Relaxed structures: I41/amd YSi2(103) on R-3m As(0001)

4 cells of YSi2(103) on 13 of As(0001), with [31-1] along [41-50]; the film is strained by +4.2% and +3.0% in the plane and −3.1% along its normal. The learned potential PET-MAD placed the film on the substrate, for up to three pairs of terminations. DFT then relaxed up to 6 Å on each side of the interface, with the rest of the substrate held and the rest of the film rigid, and the same atoms of each slab alone.

The interface (104 As, 64 Si and 32 Y atoms), relaxed in r2SCAN+rVV10:
200
Lattice="-1.8827 9.7827 0 -15.0614 -6.5218 0 0 0 38.4" pbc="T T F"
As -15.057 -6.519 6.657
As -13.174 -3.258 6.657
As -9.409 -3.258 6.657
As -15.057 0.003 6.657
As -11.291 0.003 6.657
As -7.526 0.003 6.657
As -3.761 0.003 6.657
As -13.174 3.264 6.657
As -9.409 3.264 6.657
As -5.643 3.264 6.657
As -1.878 3.264 6.657
As -7.526 6.525 6.657
As -3.761 6.525 6.657
As -13.175 -5.432 7.951
As -15.057 -2.171 7.951
As -11.292 -2.171 7.951
As -7.527 -2.171 7.951
As -13.175 1.09 7.951
As -9.409 1.09 7.951
As -5.644 1.09 7.951
As -1.879 1.09 7.951
As -11.292 4.351 7.951
As -7.527 4.351 7.951
As -3.761 4.351 7.951
As -5.644 7.612 7.951
As -1.879 7.612 7.951
As -15.061 -4.348 10.249
As -11.295 -4.348 10.249
As -13.178 -1.087 10.249
As -9.413 -1.087 10.249
As -5.647 -1.087 10.249
As -15.061 2.174 10.249
As -11.295 2.174 10.249
As -7.53 2.174 10.249
As -3.765 2.174 10.249
As -9.413 5.435 10.249
As -5.647 5.435 10.249
As -1.882 5.435 10.249
As -3.765 8.696 10.249
As -13.179 -3.261 11.529
As -9.413 -3.261 11.529
As -15.061 0 11.529
As -11.296 0 11.529
As -7.531 0 11.529
As -3.765 0 11.529
As 0 0 11.529
As -13.179 3.261 11.529
As -9.413 3.261 11.529
As -5.648 3.261 11.529
As -1.883 3.261 11.529
As -7.531 6.522 11.529
As -3.765 6.522 11.529
As -13.179 -5.435 13.82
As -15.061 -2.174 13.82
As -11.296 -2.174 13.82
As -7.531 -2.174 13.82
As -13.179 1.087 13.82
As -9.413 1.087 13.82
As -5.648 1.087 13.82
As -1.883 1.087 13.82
As -11.296 4.348 13.82
As -7.531 4.348 13.82
As -3.765 4.348 13.82
As -5.648 7.609 13.82
As -1.883 7.609 13.82
As -15.063 -4.382 15.131
As -11.262 -4.338 15.148
As -13.189 -1.084 15.086
As -9.438 -1.074 15.111
As -5.637 -1.09 15.086
As -7.535 2.143 15.133
As -15.069 2.188 15.077
As -11.295 2.178 15.103
As -3.769 2.185 15.085
As -9.414 5.438 15.088
As -1.877 5.422 15.094
As -5.687 5.462 15.149
As -3.744 8.712 15.091
As -1.87 9.656 17.104
As -13.245 -3.254 17.226
As -1.911 3.337 17.194
As -13.148 3.214 17.333
As -5.626 3.326 17.313
As -3.775 -0.119 17.372
As -11.169 -0.018 17.351
As -9.433 -3.272 17.521
As -7.405 0.034 17.537
As -9.441 3.321 17.479
As -15.093 -0.022 17.636
As -7.395 6.513 17.596
As -3.615 6.527 17.594
As -1.798 1.06 18.309
As -13.241 -5.466 18.419
As -15.094 -2.306 18.626
As -11.376 -2.198 18.595
As -13.108 1.09 18.722
As -9.329 1.112 18.68
As -5.507 1.191 18.663
As -3.75 4.279 18.67
As -11.406 4.357 18.744
As -7.445 4.336 18.769
As -5.532 7.587 18.856
As -1.82 7.551 19.044
As -7.371 -2.029 19.426
Si -1.812 0.535 20.741
Si -13.013 -4.345 20.768
Si -9.303 -2.683 20.794
Si -5.566 -1.05 20.761
Si -5.772 4.793 21.212
Si -13.401 1.64 21.294
Si -2.01 6.325 21.29
Si -9.573 3.257 21.412
Y -11.983 -1.606 21.512
Y -8.382 0.253 21.516
Y -4.539 1.715 21.522
Y -0.666 3.344 21.514
Si -14.774 -0.194 22.011
Si -11.11 1.511 22.007
Si -7.297 3.104 22.02
Y -16.119 2.933 22.131
Y -12.301 4.571 22.097
Si -3.536 4.665 22.063
Y -4.866 7.795 22.056
Y -8.581 6.105 22.215
Si -13.224 -3.958 23.022
Si -9.436 -2.241 23.046
Si -5.792 -0.69 23.003
Si -1.949 0.941 23.013
Si -14.139 -1.813 23.621
Si -10.432 -0.116 23.605
Si -6.631 1.496 23.616
Si -2.826 3.072 23.631
Y -13.145 1.06 24.436
Y -9.368 2.699 24.434
Si -14.37 4.046 24.395
Y -5.586 4.34 24.416
Si -10.613 5.709 24.411
Y -1.818 5.981 24.402
Si -6.852 7.331 24.388
Si -3.093 8.956 24.379
Si -15.908 2.388 25.108
Si -12.117 4.025 25.106
Si -8.361 5.646 25.12
Si -4.6 7.264 25.085
Y -15.283 -4.417 25.164
Y -11.514 -2.765 25.162
Y -7.763 -1.117 25.189
Y -4.014 0.487 25.152
Si -14.278 -1.495 25.927
Si -10.512 0.135 25.927
Si -6.747 1.766 25.927
Si -2.982 3.396 25.927
Si -15.175 0.627 26.575
Si -11.409 2.257 26.575
Si -7.644 3.887 26.575
Si -3.878 5.518 26.575
Y -14.197 3.578 27.33
Y -10.431 5.208 27.33
Y -6.666 6.839 27.33
Y -2.901 8.469 27.33
Si -13.579 -3.203 27.393
Si -9.813 -1.573 27.393
Si -6.048 0.058 27.393
Si -2.283 1.688 27.393
Si -15.085 -4.899 28.065
Si -11.32 -3.268 28.065
Si -7.555 -1.638 28.065
Y -12.572 -0.267 28.086
Si -3.789 -0.007 28.065
Y -8.806 1.364 28.086
Y -5.041 2.994 28.086
Y -1.276 4.624 28.086
Si -15.352 1.037 28.843
Si -11.587 2.668 28.843
Si -7.821 4.298 28.843
Si -4.056 5.928 28.843
Si -16.263 3.198 29.535
Si -12.497 4.828 29.535
Si -8.732 6.459 29.535
Si -4.967 8.089 29.535
Y -13.383 -3.711 30.403
Y -9.618 -2.081 30.403
Y -5.852 -0.45 30.403
Y -2.087 1.18 30.403
Si -14.658 -0.572 30.453
Si -10.893 1.058 30.453
Si -7.128 2.688 30.453
Si -3.362 4.319 30.453
Y -13.709 2.428 30.948
Y -9.944 4.059 30.948
Y -6.179 5.689 30.948
Y -2.413 7.32 30.948
Si -12.378 -0.685 31.17
Si -8.612 0.946 31.17
Si -4.847 2.576 31.17
Si -1.082 4.207 31.17
Si -10.754 -4.658 31.793
Si -6.989 -3.027 31.793
Si -3.223 -1.397 31.793
Si -16.402 3.495 31.793

The strained slab of I41/amd YSi2(103) alone (64 Si and 32 Y atoms), relaxed in r2SCAN+rVV10:
96
Lattice="-1.8827 9.7827 0 -15.0614 -6.5218 0 0 0 25.6" pbc="T T F"
Si -13.084 -4.227 7.277
Si -9.319 -2.597 7.277
Si -5.553 -0.966 7.277
Si -1.788 0.664 7.277
Si -13.339 1.588 7.882
Si -9.574 3.218 7.882
Si -5.809 4.849 7.882
Si -2.043 6.479 7.882
Y -12.023 -1.495 8.12
Y -8.257 0.136 8.12
Y -4.492 1.766 8.12
Y -0.727 3.397 8.12
Si -14.815 -0.178 8.524
Si -11.05 1.453 8.524
Si -7.284 3.083 8.524
Si -3.519 4.714 8.524
Y -16.114 2.99 8.697
Y -12.348 4.621 8.697
Y -8.583 6.251 8.697
Y -4.818 7.882 8.697
Si -13.23 -3.902 9.524
Si -9.465 -2.271 9.524
Si -5.7 -0.641 9.524
Si -1.934 0.99 9.524
Si -14.148 -1.741 10.192
Si -10.383 -0.11 10.192
Si -6.618 1.52 10.192
Si -2.852 3.151 10.192
Y -13.126 1.134 10.966
Y -9.361 2.764 10.966
Si -14.384 4.156 10.962
Y -5.595 4.395 10.966
Si -10.619 5.787 10.962
Y -1.83 6.025 10.966
Si -6.854 7.417 10.962
Si -3.088 9.047 10.962
Y -15.298 -4.304 11.73
Y -11.532 -2.674 11.73
Y -7.767 -1.043 11.73
Y -4.002 0.587 11.73
Si -15.89 2.451 11.662
Si -12.124 4.082 11.662
Si -8.359 5.712 11.662
Si -4.594 7.343 11.662
Si -14.274 -1.435 12.489
Si -10.508 0.195 12.489
Si -6.743 1.826 12.489
Si -2.977 3.456 12.489
Si -15.17 0.687 13.137
Si -11.405 2.317 13.137
Si -7.64 3.948 13.137
Si -3.874 5.578 13.137
Y -14.192 3.638 13.892
Y -10.427 5.269 13.892
Y -6.662 6.899 13.892
Y -2.896 8.53 13.892
Si -13.574 -3.143 13.955
Si -9.809 -1.512 13.955
Si -6.044 0.118 13.955
Si -2.278 1.749 13.955
Si -15.081 -4.838 14.627
Si -11.316 -3.208 14.627
Si -7.55 -1.577 14.627
Y -12.568 -0.206 14.648
Si -3.785 0.053 14.627
Y -8.802 1.424 14.648
Y -5.037 3.054 14.648
Y -1.272 4.685 14.648
Si -15.348 1.097 15.405
Si -11.582 2.728 15.405
Si -7.817 4.358 15.405
Si -4.052 5.989 15.405
Si -16.258 3.258 16.097
Si -12.493 4.888 16.097
Si -8.728 6.519 16.097
Si -4.962 8.149 16.097
Y -13.379 -3.651 16.965
Y -9.613 -2.021 16.965
Si -14.654 -0.512 17.014
Y -5.848 -0.39 16.965
Si -10.889 1.118 17.014
Y -2.083 1.24 16.965
Si -7.123 2.749 17.014
Si -3.358 4.379 17.014
Y -13.705 2.489 17.511
Y -9.94 4.119 17.511
Y -6.174 5.749 17.511
Y -2.409 7.38 17.511
Si -12.373 -0.624 17.732
Si -8.608 1.006 17.732
Si -4.843 2.637 17.732
Si -1.077 4.267 17.732
Si -14.515 -6.228 18.355
Si -10.75 -4.597 18.355
Si -6.984 -2.967 18.355
Si -3.219 -1.336 18.355
